Relaxed structures: P63/mmc K3P(10-11) on I-42d CuInSe2(103)

2 cells of K3P(10-11) on 2 of CuInSe2(103), with [1-210] along [3-1-1]; the film is strained by +1.1% and −4.5% in the plane and +2.0% along its normal. The learned potential PET-MAD placed the film on the substrate, for up to three pairs of terminations. DFT then relaxed up to 6 Å on each side of the interface, with the rest of the substrate held and the rest of the film rigid, and the same atoms of each slab alone.

The interface (28 Cu, 28 In, 72 K, 24 P and 56 Se atoms), relaxed in r2SCAN+rVV10:
208
Lattice="2.893 10.4423 0 -11.5721 0 0 0 0 64" pbc="T T F"
Se -7.061 4.413 7.553
Se -1.275 4.413 7.553
Se -7.048 0.731 8.348
Se -1.262 0.731 8.348
Cu -8.579 5.796 8.417
Cu -2.793 5.796 8.417
Cu -8.25 2.751 8.764
Cu -2.464 2.751 8.764
In -5.336 9.316 9.492
In 0.45 9.316 9.492
Se -4.283 6.925 9.669
Se 1.503 6.925 9.669
In -5.892 4.821 9.79
In -0.106 4.821 9.79
Se -10.145 2.701 10.195
Se -4.359 2.701 10.195
Cu -6.027 0.83 10.501
Cu -0.241 0.83 10.501
Se -7.405 9.345 11.061
Se -1.619 9.345 11.061
Cu -8.576 7.281 11.552
Cu -2.79 7.281 11.552
Se -7.207 5.368 12.005
Se -1.421 5.368 12.005
In -8.709 3.25 12.289
In -2.923 3.25 12.289
Se -7.054 1.246 12.675
Se -1.268 1.246 12.675
In -5.786 9.687 13.111
In 0 9.687 13.111
Se -4.34 7.532 13.416
Se 1.446 7.532 13.416
Cu -5.786 5.668 13.915
Cu 0 5.668 13.915
Se -10.3 3.658 14.317
Se -4.514 3.658 14.317
Cu -5.786 1.649 14.72
Cu 0 1.649 14.72
Se -7.233 10.227 15.219
Se -1.447 10.227 15.219
In -8.679 8.072 15.524
In -2.893 8.072 15.524
Se -7.058 6.063 15.926
Se -1.272 6.063 15.926
In -8.679 4.053 16.328
In -2.893 4.053 16.328
Se -7.233 1.898 16.633
Se -1.446 1.898 16.633
Cu -8.679 0.034 17.133
Cu -2.893 0.034 17.133
Se -4.514 8.467 17.535
Se 1.272 8.467 17.535
Cu -5.786 6.458 17.937
Cu 0 6.458 17.937
Se -10.126 4.593 18.436
Se -4.34 4.593 18.436
In -5.786 2.439 18.741
In 0 2.439 18.741
Se -9.951 0.429 19.143
Se -4.165 0.429 19.143
In -8.679 8.862 19.546
In -2.893 8.862 19.546
Se -7.233 6.707 19.851
Se -1.447 6.707 19.851
Cu -8.679 4.843 20.35
Cu -2.893 4.843 20.35
Se -7.407 2.834 20.752
Se -1.621 2.834 20.752
Cu -8.679 0.824 21.154
Cu -2.893 0.824 21.154
Se -4.34 9.402 21.654
Se 1.446 9.402 21.654
In -5.786 7.248 21.959
In 0 7.248 21.959
Se -9.951 5.238 22.361
Se -4.165 5.238 22.361
In -5.786 3.229 22.763
In 0 3.229 22.763
Se -10.126 1.074 23.068
Se -4.34 1.074 23.068
Cu -8.679 9.652 23.567
Cu -2.893 9.652 23.567
Se -7.407 7.643 23.97
Se -1.621 7.643 23.97
Cu -8.589 5.577 24.344
Cu -2.943 5.636 24.414
Se -7.204 3.703 24.938
Se -1.543 3.681 24.858
In -3.029 1.547 25.326
In -8.84 1.671 25.294
Se -4.229 10.128 25.497
Se 1.73 10.174 25.587
In 0.233 8.13 25.835
In -5.787 8.103 25.959
Se 1.396 5.818 26.131
Se -4.594 5.745 26.27
Cu -0.14 4.055 26.869
In -2.08 6 26.925
Cu -5.909 3.746 27.004
Se -10.303 2.102 27.325
Cu -5.915 0.06 27.539
Se -4.402 1.945 27.521
Cu -11.527 0.038 27.711
Se -1.611 8.454 27.672
Se -7.375 8.339 27.944
In -8.931 6.163 28.537
Se -1.352 4.639 29.017
Se -6.884 4.181 29.174
K -4.712 6.803 29.43
Se -4.481 10.214 29.43
Se -1.385 0.202 29.643
In -2.735 2.502 29.771
K 0.085 7.598 30.113
K 0.615 2.583 30.307
In -7.595 2.03 30.519
K -1.6 10.421 30.582
K -7.335 9.472 30.879
K -8.876 5.302 31.729
P -3.036 2.835 32.218
K -5.673 4.396 32.286
K -4.314 9.164 32.636
P -8.578 2.178 32.767
P -1.274 8.32 32.843
K -1.883 0.048 33.004
K -1.411 5.356 33.133
P -6.977 7.24 33.226
K 0.351 2.546 34.497
K 1.62 7.618 34.495
K -6.391 1.282 35.249
K -8.021 4.654 35.246
K -6.824 9.709 35.222
K -2.914 2.926 35.507
K -4.873 6.563 35.487
K -1.233 8.421 35.892
P -1.196 0.049 36.481
P 0.25 5.27 36.481
P -5.491 3.839 37.355
P -4.045 9.06 37.355
K -4.061 0.737 38.031
K 0.227 2.48 38.008
K -2.614 5.958 38.031
K 1.673 7.701 38.008
K -8.415 4.576 38.767
K -6.968 9.797 38.767
K -7.025 1.416 39.542
K -5.579 6.638 39.542
K -1.253 0.033 40.279
K -4.112 3.514 40.311
K 0.194 5.254 40.279
K -2.666 8.735 40.311
P -9.943 2.154 40.956
P -8.497 7.375 40.956
P -4.113 0.722 41.83
P -2.666 5.943 41.83
K -1.235 2.842 42.505
K -8.52 4.584 42.483
K 0.211 8.063 42.505
K -7.074 9.806 42.483
K -7.036 1.46 43.242
K -5.589 6.681 43.242
K -4.2 3.521 44.017
K -2.754 8.742 44.017
K -2.734 0.397 44.786
K -10 2.138 44.754
K -1.287 5.619 44.786
K -8.553 7.359 44.754
P -7.118 4.259 45.43
P -5.671 9.48 45.43
P -1.287 2.827 46.304
P 0.159 8.048 46.304
K -7.141 1.468 46.958
K -9.982 4.947 46.98
K -5.695 6.689 46.958
K -8.536 10.168 46.98
K -4.211 3.564 47.717
K -2.764 8.786 47.717
K -2.821 0.405 48.492
K -1.375 5.626 48.492
K -7.175 4.243 49.228
K -5.728 9.464 49.228
K 0.091 2.502 49.26
K 1.538 7.723 49.26
P -5.739 1.143 49.905
P -4.293 6.364 49.905
P -10.034 4.932 50.779
P -8.588 10.153 50.779
K -8.574 1.817 51.468
K -4.402 3.591 51.506
K -7.128 7.038 51.468
K -2.956 8.813 51.506
K -2.789 0.441 52.289
K -1.342 5.662 52.289
K 0.022 2.522 52.814
K 1.469 7.744 52.814
K -5.809 1.112 53.667
K -4.362 6.333 53.667
K -8.895 4.661 53.798
K -7.448 9.883 53.798
P -2.749 3.196 54.43
P -1.302 8.417 54.43
P -8.563 1.774 54.963
P -7.116 6.996 54.963
K -3.56 0.62 56.159
K -6.426 4.045 56.209
K -2.113 5.841 56.159
K -4.98 9.266 56.209
K 0.336 2.438 56.451
K 1.782 7.659 56.451

The strained slab of P63/mmc K3P(10-11) alone (72 K and 24 P atoms), relaxed in r2SCAN+rVV10:
96
Lattice="2.893 10.4423 0 -11.5721 0 0 0 0 40.32" pbc="T T F"
K 1.473 7.801 7.349
K 0.038 2.57 7.389
K -4.754 0.928 7.578
K -7.699 4.392 7.631
K -6.237 9.618 7.641
K -3.431 6.177 7.7
P -2.65 3.194 8.841
P -1.192 8.416 8.835
P -8.472 1.808 9.38
P -7.007 7.016 9.354
K -0.921 5.543 10.033
K -2.407 0.335 10.07
K -5.45 3.793 10.151
K -3.939 9.184 10.168
K 0.308 2.46 11.017
K 1.748 7.696 10.983
K -8.45 4.589 11.494
K -7.017 9.75 11.489
K -2.65 3.173 12.342
K -5.399 6.616 12.293
K -1.2 8.377 12.349
K -6.984 1.437 12.396
P -1.183 0.044 13.037
P 0.264 5.265 13.037
P -5.478 3.833 13.911
P -4.031 9.054 13.911
K -4.047 0.732 14.587
K 0.24 2.474 14.565
K -2.6 5.953 14.587
K 1.687 7.695 14.565
K -8.401 4.571 15.323
K -6.954 9.792 15.323
K -7.012 1.411 16.099
K -5.565 6.632 16.099
K -1.239 0.028 16.835
K 0.207 5.249 16.835
K -4.099 3.508 16.867
K -2.652 8.729 16.867
P -9.93 2.149 17.512
P -8.483 7.37 17.512
P -4.099 0.717 18.386
P -2.652 5.938 18.386
K -8.506 4.579 19.04
K -7.06 9.8 19.04
K -1.222 2.836 19.062
K 0.225 8.058 19.062
K -7.022 1.454 19.798
K -5.576 6.675 19.798
K -4.186 3.516 20.573
K -2.74 8.737 20.573
K -2.72 0.392 21.342
K -9.986 2.132 21.31
K -1.274 5.613 21.342
K -8.539 7.354 21.31
P -7.104 4.253 21.987
P -5.658 9.475 21.987
P -1.274 2.822 22.861
P 0.173 8.043 22.861
K -7.128 1.462 23.514
K -9.969 4.941 23.537
K -5.681 6.684 23.514
K -8.522 10.162 23.537
K -4.197 3.559 24.273
K -2.751 8.78 24.273
K -2.808 0.399 25.048
K -1.361 5.62 25.048
K 0.105 2.497 25.817
K -7.161 4.237 25.785
K 1.552 7.718 25.817
K -5.714 9.458 25.785
P -5.726 1.137 26.461
P -4.279 6.358 26.461
P -10.021 4.926 27.335
P -8.574 10.148 27.335
K -8.561 1.812 28.024
K -7.114 7.033 28.024
K -4.389 3.586 28.063
K -2.942 8.807 28.063
K -2.775 0.435 28.845
K -1.328 5.656 28.845
K 0.036 2.517 29.37
K 1.483 7.738 29.37
K -5.795 1.106 30.223
K -4.348 6.327 30.223
K -8.881 4.656 30.355
K -7.435 9.877 30.355
P -2.735 3.19 30.986
P -1.289 8.412 30.986
P -8.549 1.769 31.519
P -7.103 6.99 31.519
K -3.546 0.615 32.716
K -2.1 5.836 32.716
K -6.413 4.039 32.765
K -4.966 9.261 32.765
K 0.349 2.432 33.008
K 1.796 7.653 33.008

The interface (28 Cu, 28 In, 72 K, 24 P and 56 Se atoms), relaxed in r2SCAN+rVV10:
208
Lattice="2.893 10.4423 0 -11.5721 0 0 0 0 64" pbc="T T F"
Se -4.136 6.345 7.322
Se 1.65 6.345 7.322
Se -9.964 2.144 8.146
Se -4.178 2.144 8.146
In -5.3 4.49 8.381
In 0.486 4.49 8.381
Se -7.276 8.426 9.049
Se -1.49 8.426 9.049
In -11.188 0.287 9.375
In -5.402 0.287 9.375
Cu -8.875 6.506 9.421
Cu -3.089 6.506 9.421
Se -7.391 4.542 9.939
Se -1.605 4.542 9.939
Cu -8.807 2.543 10.22
Cu -3.021 2.543 10.22
Se -7.388 0.664 10.93
Se -1.602 0.664 10.93
In -5.801 8.8 11.139
In -0.015 8.8 11.139
Se -4.149 6.852 11.585
Se 1.637 6.852 11.585
In -5.823 4.88 11.991
In -0.037 4.88 11.991
Se -10.126 2.746 12.265
Se -4.34 2.746 12.265
Cu -5.789 0.86 12.742
Cu -0.003 0.86 12.742
Se -7.407 9.291 13.185
Se -1.621 9.291 13.185
Cu -8.679 7.282 13.587
Cu -2.893 7.282 13.587
Se -7.233 5.418 14.086
Se -1.446 5.418 14.086
In -8.679 3.263 14.391
In -2.893 3.263 14.391
Se -7.058 1.254 14.793
Se -1.272 1.254 14.793
In -5.786 9.687 15.196
In 0 9.687 15.196
Se -4.34 7.532 15.501
Se 1.446 7.532 15.501
Cu -5.786 5.668 16
Cu 0 5.668 16
Se -10.3 3.658 16.402
Se -4.514 3.658 16.402
Cu -5.786 1.649 16.804
Cu 0 1.649 16.804
Se -7.233 10.227 17.304
Se -1.447 10.227 17.304
In -8.679 8.072 17.609
In -2.893 8.072 17.609
Se -7.058 6.063 18.011
Se -1.272 6.063 18.011
In -8.679 4.053 18.413
In -2.893 4.053 18.413
Se -7.233 1.898 18.718
Se -1.446 1.898 18.718
Cu -8.679 0.034 19.217
Cu -2.893 0.034 19.217
Se -4.514 8.467 19.619
Se 1.272 8.467 19.619
Cu -5.786 6.458 20.022
Cu 0 6.458 20.022
Se -10.126 4.593 20.521
Se -4.34 4.593 20.521
In -5.786 2.439 20.826
In 0 2.439 20.826
Se -9.951 0.429 21.228
Se -4.165 0.429 21.228
In -8.679 8.862 21.63
In -2.893 8.862 21.63
Se -7.233 6.707 21.935
Se -1.447 6.707 21.935
Cu -8.679 4.843 22.435
Cu -2.893 4.843 22.435
Se -7.407 2.834 22.837
Se -1.621 2.834 22.837
Cu -8.679 0.824 23.239
Cu -2.893 0.824 23.239
Se -4.34 9.402 23.738
Se 1.446 9.402 23.738
In -5.786 7.248 24.043
In 0 7.248 24.043
Se -4.175 5.235 24.449
Se -9.889 5.295 24.489
In 0.042 3.287 24.799
In -5.801 3.229 24.867
Se -10.154 1.071 25.093
Se -4.32 1.095 25.164
Cu -8.674 9.619 25.67
Cu -2.924 9.657 25.725
Se -1.636 7.631 25.997
Se -7.345 7.651 26.123
Cu -3.082 5.759 26.556
Cu -8.906 5.717 26.697
Se -7.313 3.821 26.946
Se -1.434 3.896 26.872
In -8.784 1.626 27.221
In -2.722 1.612 27.209
In -5.029 7.948 27.296
Se 1.73 10.078 27.692
Se -4.02 10.252 27.832
Cu 0.607 4.22 28.095
Cu -5.345 3.841 28.222
In -0.353 8.44 28.212
Se -4.316 5.926 28.643
Se 1.418 6.363 28.642
Cu -1.849 10.352 28.96
Se -10.204 2.225 29.275
Se -4.133 2.168 29.347
K -1.578 5.645 29.961
K -7.056 6.478 30.235
K -7.147 1.879 30.541
Cu -9.978 0.376 30.686
K 1.598 8.958 31.015
K -1.389 2.013 31.204
K -10.155 4.64 31.391
K -2.935 8.652 31.979
P -6.676 9.315 32.124
K -4.322 3.465 32.516
P -7.408 4.145 32.726
P -1.434 5.168 33.085
P -3.186 0.167 33.177
K -8.988 1.603 33.688
K -7.311 6.918 33.905
K 2.564 10.006 34.579
K 1.267 4.742 34.828
K -0.466 7.873 35.002
K -1.863 2.658 35.248
K -4.939 0.677 35.741
K -3.366 5.86 35.7
K -7.219 3.992 35.95
K -5.855 9.309 35.958
P -10.259 1.928 36.733
P -8.812 7.15 36.733
P -4.517 3.36 37.607
P -3.071 8.582 37.607
K -7.394 1.241 38.282
K -10.235 4.719 38.26
K -5.948 6.462 38.282
K -8.789 9.941 38.26
K -1.594 2.623 39.019
K -0.148 7.844 39.019
K -4.43 0.561 39.794
K -2.983 5.783 39.794
K -10.202 1.945 40.531
K -8.756 7.166 40.531
K -5.896 3.685 40.563
K -4.449 8.906 40.563
P -0.065 5.045 41.207
P 1.381 10.266 41.207
P -7.342 1.256 42.081
P -5.896 6.477 42.081
K -1.488 2.615 42.735
K -0.042 7.836 42.735
K -8.773 4.357 42.757
K -7.327 9.578 42.757
K -4.419 0.518 43.494
K -2.973 5.739 43.494
K -5.808 3.678 44.269
K -4.362 8.899 44.269
K -8.721 1.58 45.038
K -0.009 5.061 45.006
K -7.275 6.801 45.038
K 1.438 10.282 45.006
P -2.89 2.94 45.682
P -1.444 8.161 45.682
P -8.721 4.372 46.556
P -7.275 9.593 46.556
K -4.314 0.51 47.21
K -0.026 2.252 47.232
K -2.867 5.731 47.21
K 1.42 7.474 47.232
K -5.798 3.635 47.968
K -4.351 8.856 47.968
K -8.634 1.573 48.744
K -7.187 6.794 48.744
K -2.834 2.956 49.48
K -10.1 4.697 49.512
K -1.387 8.178 49.48
K -8.653 9.918 49.512
P -5.716 0.835 50.157
P -4.269 6.056 50.157
P 0.026 2.267 51.031
P 1.472 7.488 51.031
K -2.881 0.16 51.72
K -1.434 5.382 51.72
K -5.606 3.608 51.758
K -4.16 8.829 51.758
K -8.666 1.537 52.541
K -7.22 6.758 52.541
K -10.031 4.676 53.066
K -8.584 9.898 53.066
K -5.646 0.866 53.919
K -4.2 6.087 53.919
K -1.114 2.538 54.05
K 0.333 7.759 54.05
P -7.26 4.003 54.682
P -5.813 9.224 54.682
P -2.892 0.203 55.215
P -1.446 5.425 55.215
K -7.895 1.358 56.411
K -6.449 6.579 56.411
K -3.582 3.154 56.461
K -2.136 8.375 56.461
K 1.228 4.761 56.703
K 2.674 9.982 56.703
